Relaxed structures from a DFT study of Ga on Zn's site next to a vacancy of In in InGaZnO4 (P2/m)

They can include metastable forms and reference structures, such as a clean host or a free molecule. Learned potentials proposed many of the starting structures, and made any amorphous part.

A periodic cell (Ga25In23O96Zn23, charge -2), relaxed in r2SCAN:
167
Lattice="-9.5138 3.2959 -8.5977 -2.0024 -9.8877 8.5977 -7.7605 6.5918 8.5977" pbc="T T T"
O -11.462 4.926 -5.414
O -8.627 3.292 -5.289
In -10.51 -0.033 -4.299
In -7.633 1.632 -4.294
In -10.519 3.294 -4.249
O -6.655 -0.024 -3.295
O -12.435 3.31 -3.284
O -9.57 -1.65 -3.168
O -9.566 1.626 -3.177
Zn -12.454 -0.001 -1.306
Zn -6.701 -0.02 -1.315
Ga -3.797 1.633 -1.258
Zn -12.466 3.304 -1.294
Zn -6.695 3.284 -1.296
Zn -12.482 6.618 -1.338
Ga -9.567 -1.652 -1.244
Ga -9.567 1.642 -1.23
Ga -9.58 4.947 -1.227
Ga -15.329 8.219 -1.246
O -10.486 3.282 -1.08
O -10.479 -0.005 -1.017
O -4.716 -0.009 -1.029
O -13.468 1.645 -0.955
O -7.722 1.621 -0.955
O -10.499 -3.269 -0.935
O -7.72 -1.667 -0.917
O -13.486 4.961 -0.941
O -9.587 4.946 0.84
O -9.564 -4.963 0.924
O -3.771 -1.65 0.904
O -3.769 1.641 0.884
O -9.547 1.664 0.913
O -6.773 3.28 0.939
O -15.306 4.927 0.933
O -15.328 8.257 0.924
O -12.577 -3.309 1.013
O -9.543 -1.628 0.957
O -12.557 0.002 1.019
O -6.783 0.002 1.018
O -1.034 -0.003 0.994
O -12.55 3.295 1.001
O -12.563 6.584 1.036
O -6.784 -3.286 1.06
Ga -7.7 -4.947 1.231
Ga -13.484 -1.643 1.242
Ga -7.7 -1.643 1.244
Ga -13.476 1.647 1.246
Ga -7.697 1.656 1.242
Ga -13.467 4.94 1.232
Zn -10.575 -6.593 1.343
Zn -10.576 -3.285 1.296
Zn -4.808 -3.299 1.31
Ga -1.943 -1.649 1.28
Zn -10.576 0.013 1.309
Zn -4.807 0.001 1.3
Zn -10.571 3.308 1.325
Zn -16.331 6.58 1.289
O -7.857 4.744 3.067
O -7.719 -4.939 3.178
O -13.444 -1.66 3.161
O -7.7 -1.637 3.184
O -1.946 -1.637 3.192
O -7.7 1.647 3.166
O -13.449 1.663 3.165
O -4.856 3.28 3.248
O -13.467 4.937 3.17
O -13.479 8.229 3.173
O -10.618 -3.298 3.28
O -4.846 -3.295 3.292
O -10.615 0.015 3.287
O -4.848 -0.001 3.277
O -16.376 3.298 3.269
O -10.63 3.298 3.289
O -16.37 6.586 3.276
O -10.625 6.586 3.257
In -6.753 -6.601 4.298
In -3.862 -4.965 4.298
In -9.639 -4.94 4.313
In -12.526 -3.279 4.303
In -6.756 -3.293 4.306
In -15.469 -1.603 4.31
In -9.642 -1.637 4.302
In -3.887 -1.646 4.319
In -12.537 0.007 4.285
In -6.76 0.026 4.305
In -15.466 1.602 4.324
In -9.627 1.669 4.295
In -3.906 1.673 4.307
In -12.52 3.288 4.3
In -6.761 3.411 4.285
In -15.407 4.913 4.294
In -9.579 4.968 4.268
In -12.502 6.578 4.291
O -8.66 -6.601 5.308
O -2.907 -6.591 5.344
O -14.422 -3.283 5.288
O -8.665 -3.289 5.308
O -2.899 -3.297 5.308
O -8.667 0.012 5.311
O -14.41 3.281 5.307
O -8.666 3.293 5.334
O -5.815 -8.249 5.417
O -11.572 -4.936 5.418
O -5.806 -4.941 5.421
O -11.567 -1.637 5.416
O -5.81 -1.639 5.421
O -14.384 -0.003 5.352
O -11.562 1.647 5.426
O -5.825 1.658 5.414
O -11.571 4.928 5.428
O -17.196 1.84 5.545
Ga -8.709 6.587 7.236
Zn -2.938 -6.58 7.301
Zn -8.711 -3.293 7.311
Zn -14.447 0.003 7.303
Zn -8.707 0.009 7.302
Ga -5.819 1.652 7.345
Zn -14.467 3.276 7.271
Zn -8.698 3.285 7.29
Ga -11.562 4.943 7.347
Ga -5.81 -4.939 7.37
Ga -11.577 -1.646 7.365
Ga -5.811 -1.646 7.377
Ga -11.572 1.647 7.358
Ga -17.324 1.671 7.371
O -6.7 -6.611 7.534
O -12.51 -3.291 7.516
O -6.728 -3.294 7.535
O -6.723 0.008 7.536
O -9.729 -4.954 7.63
O -9.729 -1.639 7.637
O -18.352 0 7.566
O -12.477 0.013 7.575
O -12.476 3.3 7.583
O -6.75 3.275 7.65
O -3.911 -8.314 7.651
O -3.956 -4.943 7.663
O -15.476 -1.624 7.742
O -9.735 1.669 7.673
O -9.674 5.01 7.662
O -15.462 1.637 7.755
O -5.805 -4.954 9.465
O -11.581 -1.666 9.456
O -5.796 -1.639 9.464
O -11.555 1.641 9.54
O -8.82 -3.299 9.575
O -8.782 0.01 9.556
O -8.816 3.305 9.63
O -14.538 -0.003 9.68
Ga -9.725 -4.953 9.833
Ga -15.47 -1.646 9.822
Ga -9.724 -1.646 9.849
Ga -9.708 1.635 9.847
Ga -3.947 -8.244 9.874
Zn -6.814 -6.593 9.888
Zn -12.591 -3.299 9.887
Zn -6.85 -3.294 9.938
Zn -12.56 -0.019 9.925
Zn -6.822 -0.011 9.906
O -9.851 -1.459 11.684
O -6.628 -3.293 11.808
O -9.698 1.645 11.776
O -12.624 -0.004 11.9
In -11.579 -1.682 12.872
In -8.76 -0.122 12.902
O -10.89 -3.305 14.028
O -7.688 -5.14 14.122

A periodic cell (Ga25In23O96Zn23, charge -1, net moment 1 μB), relaxed in HSEsol:
167
Lattice="-9.4319 3.2695 -8.5301 -1.9852 -9.8084 8.5301 -7.6937 6.5389 8.5301" pbc="T T T"
O -11.361 4.883 -5.361
O -8.549 3.267 -5.243
In -10.418 -0.027 -4.263
In -7.563 1.627 -4.257
In -10.424 3.262 -4.209
O -6.591 -0.007 -3.271
O -12.328 3.263 -3.261
O -9.48 1.612 -3.15
O -9.483 -1.638 -3.149
Zn -12.353 -0.003 -1.304
Zn -6.639 -0.008 -1.306
Zn -12.359 3.262 -1.287
Zn -6.634 3.26 -1.287
Zn -12.362 6.54 -1.282
Ga -9.489 -1.636 -1.234
Ga -9.485 1.627 -1.216
Ga -3.76 1.627 -1.245
Ga -9.496 4.902 -1.214
Ga -15.197 8.161 -1.243
O -10.401 3.254 -1.067
O -10.408 -3.25 -0.95
O -10.399 -0.005 -1.011
O -4.67 -0.001 -1.02
O -7.658 -1.636 -0.903
O -13.366 1.623 -0.918
O -7.654 1.617 -0.938
O -13.369 4.898 -0.915
O -9.508 4.902 0.84
O -9.481 -4.921 0.905
O -9.469 -1.619 0.942
O -3.734 -1.631 0.897
O -9.467 1.647 0.906
O -3.736 1.636 0.885
O -6.709 3.256 0.947
O -15.182 4.892 0.927
O -15.192 8.195 0.903
O -12.47 -3.271 1.031
O -6.728 -3.259 1.038
O -12.456 0 1.048
O -6.723 0.006 1.017
O -1.02 0.003 0.981
O -12.45 3.256 1.026
O -12.456 6.531 1.017
Ga -7.636 -4.905 1.216
Ga -13.371 -1.629 1.243
Ga -7.637 -1.623 1.225
Ga -13.367 1.631 1.245
Ga -7.629 1.644 1.232
Ga -13.355 4.896 1.228
Zn -10.479 -6.539 1.336
Zn -10.484 -3.262 1.286
Zn -4.759 -3.271 1.289
Ga -1.92 -1.633 1.268
Zn -10.485 0.012 1.302
Zn -4.763 0.003 1.287
Zn -10.482 3.276 1.32
Zn -16.189 6.536 1.282
O -7.651 -4.902 3.147
O -7.633 1.635 3.146
O -7.775 4.712 3.054
O -13.359 8.168 3.147
O -13.383 -1.636 3.169
O -7.637 -1.623 3.153
O -1.923 -1.624 3.168
O -13.388 1.637 3.171
O -13.349 4.905 3.151
O -10.53 6.539 3.237
O -10.529 -3.27 3.259
O -4.802 -3.271 3.258
O -10.53 0.017 3.269
O -4.807 -0.005 3.254
O -16.214 3.266 3.268
O -10.535 3.271 3.272
O -4.793 3.264 3.25
O -16.228 6.544 3.256
In -6.698 -3.266 4.244
In -9.49 4.934 4.238
In -6.694 -6.546 4.263
In -9.553 -4.902 4.273
In -3.827 -4.922 4.252
In -12.408 -3.268 4.275
In -9.559 -1.621 4.26
In -3.85 -1.64 4.267
In -12.423 0.008 4.263
In -6.704 0.025 4.262
In -3.867 1.633 4.277
In -9.542 1.657 4.265
In -12.4 3.279 4.267
In -6.704 3.372 4.253
In -15.269 4.902 4.262
In -12.387 6.535 4.263
In -15.291 -1.67 4.36
In -15.288 1.672 4.375
O -8.585 -3.261 5.248
O -8.58 -6.54 5.264
O -2.882 -6.526 5.295
O -14.274 -3.308 5.279
O -2.879 -3.271 5.26
O -14.31 -0.002 5.275
O -8.591 0.008 5.261
O -14.261 3.306 5.293
O -8.589 3.268 5.287
O -5.764 -8.17 5.376
O -11.462 -4.904 5.377
O -5.757 -4.888 5.368
O -11.475 -1.626 5.364
O -5.761 -1.635 5.366
O -11.474 1.637 5.375
O -5.769 1.641 5.37
O -11.465 4.898 5.383
O -17.056 1.794 5.469
Zn -2.915 -6.521 7.238
Zn -8.661 -3.266 7.218
Zn -8.63 0.009 7.239
Zn -8.62 3.262 7.232
Ga -8.635 6.542 7.188
Ga -5.759 -4.902 7.284
Ga -11.48 -1.631 7.306
Ga -5.762 -1.628 7.289
Zn -14.329 0.002 7.251
Ga -11.471 1.635 7.3
Ga -5.767 1.636 7.29
Ga -17.18 1.653 7.303
Zn -14.33 3.273 7.253
Ga -11.455 4.912 7.288
O -6.635 -6.544 7.487
O -12.389 -3.267 7.462
O -6.678 -3.267 7.495
O -18.189 0.002 7.493
O -12.38 0.014 7.48
O -6.659 0 7.483
O -12.356 3.28 7.526
O -3.874 -8.234 7.601
O -9.64 -4.912 7.585
O -3.934 -4.9 7.627
O -9.645 -1.625 7.58
O -9.646 1.653 7.608
O -6.679 3.256 7.565
O -9.585 4.973 7.604
O -15.34 -1.619 7.655
O -15.331 1.63 7.666
O -5.767 -4.894 9.436
O -11.488 -1.64 9.378
O -5.763 -1.641 9.433
O -8.761 -3.267 9.524
O -8.703 0.012 9.487
O -11.455 1.622 9.452
O -8.734 3.28 9.547
O -14.417 -0.001 9.582
Zn -6.823 -3.266 9.693
Ga -15.336 -1.633 9.747
Ga -3.911 -8.175 9.802
Zn -6.754 -6.541 9.828
Ga -9.649 -4.92 9.759
Zn -12.477 -3.27 9.816
Ga -9.651 -1.618 9.771
Zn -6.764 -0.004 9.843
Ga -9.621 1.626 9.764
Zn -12.459 -0.012 9.855
O -9.759 -1.441 11.598
O -6.624 -3.265 11.677
O -9.61 1.639 11.681
O -12.517 -0.001 11.812
In -11.477 -1.662 12.774
In -8.687 -0.103 12.798
O -10.81 -3.268 13.925
O -7.628 -5.06 13.981

A periodic cell (Ga25In23O96Zn23, charge -2), relaxed in HSEsol:
167
Lattice="-9.4319 3.2695 -8.5301 -1.9852 -9.8084 8.5301 -7.6937 6.5389 8.5301" pbc="T T T"
O -11.362 4.884 -5.369
O -8.553 3.265 -5.242
In -10.419 -0.031 -4.265
In -7.567 1.619 -4.259
In -10.428 3.268 -4.213
O -6.599 -0.024 -3.274
O -12.329 3.283 -3.264
O -9.484 1.614 -3.155
O -9.487 -1.635 -3.147
Zn -12.347 -0.001 -1.3
Zn -6.644 -0.02 -1.308
Ga -3.765 1.619 -1.251
Zn -12.36 3.278 -1.287
Zn -6.638 3.257 -1.289
Zn -12.375 6.565 -1.332
Ga -9.485 -1.639 -1.237
Ga -9.485 1.628 -1.221
Ga -9.498 4.908 -1.22
Ga -15.196 8.154 -1.236
O -10.396 3.256 -1.078
O -10.388 -0.006 -1.014
O -4.675 -0.009 -1.025
O -10.408 -3.244 -0.93
O -7.653 -1.654 -0.908
O -13.351 1.632 -0.946
O -7.654 1.608 -0.946
O -13.368 4.922 -0.932
O -9.506 4.906 0.832
O -9.483 -4.923 0.916
O -9.462 -1.615 0.947
O -3.74 -1.636 0.896
O -3.738 1.627 0.875
O -9.467 1.651 0.904
O -6.716 3.253 0.935
O -15.176 4.889 0.923
O -15.197 8.192 0.915
O -12.469 -3.281 1.01
O -12.45 0.002 1.015
O -6.725 0.002 1.014
O -1.025 -0.003 0.981
O -12.442 3.269 0.997
O -12.456 6.532 1.032
O -6.727 -3.26 1.056
Ga -7.634 -4.907 1.225
Ga -13.368 -1.629 1.235
Ga -7.634 -1.63 1.236
Ga -13.361 1.634 1.238
Ga -7.631 1.643 1.235
Ga -13.351 4.9 1.224
Zn -10.483 -6.54 1.338
Zn -10.485 -3.259 1.288
Zn -4.767 -3.273 1.303
Ga -1.926 -1.636 1.272
Zn -10.485 0.013 1.303
Zn -4.766 0.001 1.293
Zn -10.48 3.281 1.32
Zn -16.19 6.528 1.282
O -7.795 4.694 3.045
O -13.325 -1.647 3.14
O -7.635 1.631 3.145
O -13.33 1.65 3.144
O -13.351 4.898 3.148
O -7.654 -4.9 3.158
O -7.635 -1.624 3.163
O -1.929 -1.622 3.17
O -16.234 3.274 3.248
O -4.813 3.252 3.227
O -10.534 6.533 3.237
O -13.364 8.163 3.152
O -10.525 -3.272 3.259
O -4.804 -3.268 3.272
O -10.523 0.014 3.267
O -4.806 -0.001 3.256
O -10.538 3.27 3.27
O -16.229 6.535 3.256
In -9.498 4.927 4.236
In -6.695 -6.547 4.265
In -9.556 -4.9 4.279
In -3.829 -4.925 4.264
In -12.417 -3.253 4.268
In -6.698 -3.267 4.272
In -15.334 -1.592 4.276
In -9.559 -1.624 4.268
In -3.854 -1.632 4.285
In -12.429 0.007 4.252
In -6.702 0.025 4.271
In -15.33 1.591 4.29
In -9.545 1.655 4.262
In -3.872 1.659 4.273
In -12.412 3.262 4.266
In -6.702 3.381 4.251
In -15.275 4.874 4.26
In -12.394 6.525 4.257
O -14.296 -3.259 5.24
O -8.587 -6.548 5.261
O -2.883 -6.536 5.297
O -8.59 -3.263 5.26
O -2.874 -3.269 5.26
O -14.259 -0.003 5.306
O -8.593 0.01 5.264
O -14.286 3.257 5.26
O -8.592 3.265 5.288
O -5.768 -8.183 5.37
O -11.472 -4.896 5.371
O -5.756 -4.901 5.374
O -11.465 -1.624 5.369
O -5.76 -1.627 5.373
O -11.462 1.634 5.381
O -5.773 1.642 5.368
O -11.474 4.888 5.381
O -17.042 1.837 5.499
Zn -2.912 -6.527 7.241
Zn -8.635 -3.267 7.249
Zn -14.323 0.003 7.243
Zn -8.632 0.009 7.242
Zn -14.343 3.249 7.21
Zn -8.623 3.259 7.23
Ga -8.635 6.534 7.184
Ga -5.76 -4.9 7.31
Ga -11.477 -1.633 7.305
Ga -5.761 -1.632 7.316
Ga -11.472 1.633 7.299
Ga -5.769 1.64 7.285
Ga -17.175 1.658 7.313
Ga -11.463 4.903 7.286
O -6.642 -6.558 7.47
O -12.402 -3.265 7.453
O -6.67 -3.268 7.471
O -18.191 0 7.498
O -12.369 0.012 7.512
O -6.664 0.009 7.472
O -12.369 3.273 7.521
O -3.878 -8.245 7.593
O -9.644 -4.913 7.572
O -3.921 -4.903 7.604
O -9.644 -1.627 7.58
O -9.65 1.655 7.615
O -6.692 3.25 7.587
O -9.591 4.968 7.604
O -15.341 -1.612 7.682
O -15.328 1.624 7.696
O -5.756 -4.915 9.388
O -11.483 -1.653 9.38
O -5.748 -1.625 9.387
O -8.745 -3.272 9.507
O -8.707 0.01 9.484
O -11.457 1.628 9.464
O -14.414 -0.003 9.608
O -8.741 3.278 9.559
Ga -15.336 -1.632 9.748
Ga -3.914 -8.177 9.797
Zn -6.755 -6.54 9.813
Ga -9.642 -4.914 9.755
Zn -12.482 -3.273 9.812
Ga -9.641 -1.632 9.77
Zn -6.762 -0.01 9.83
Ga -9.624 1.621 9.772
Zn -6.79 -3.268 9.86
Zn -12.452 -0.018 9.852
O -9.773 -1.436 11.593
O -6.552 -3.267 11.715
O -9.615 1.635 11.687
O -12.517 -0.003 11.813
In -11.481 -1.667 12.772
In -8.685 -0.118 12.8
O -10.813 -3.278 13.921
O -7.615 -5.111 14.009
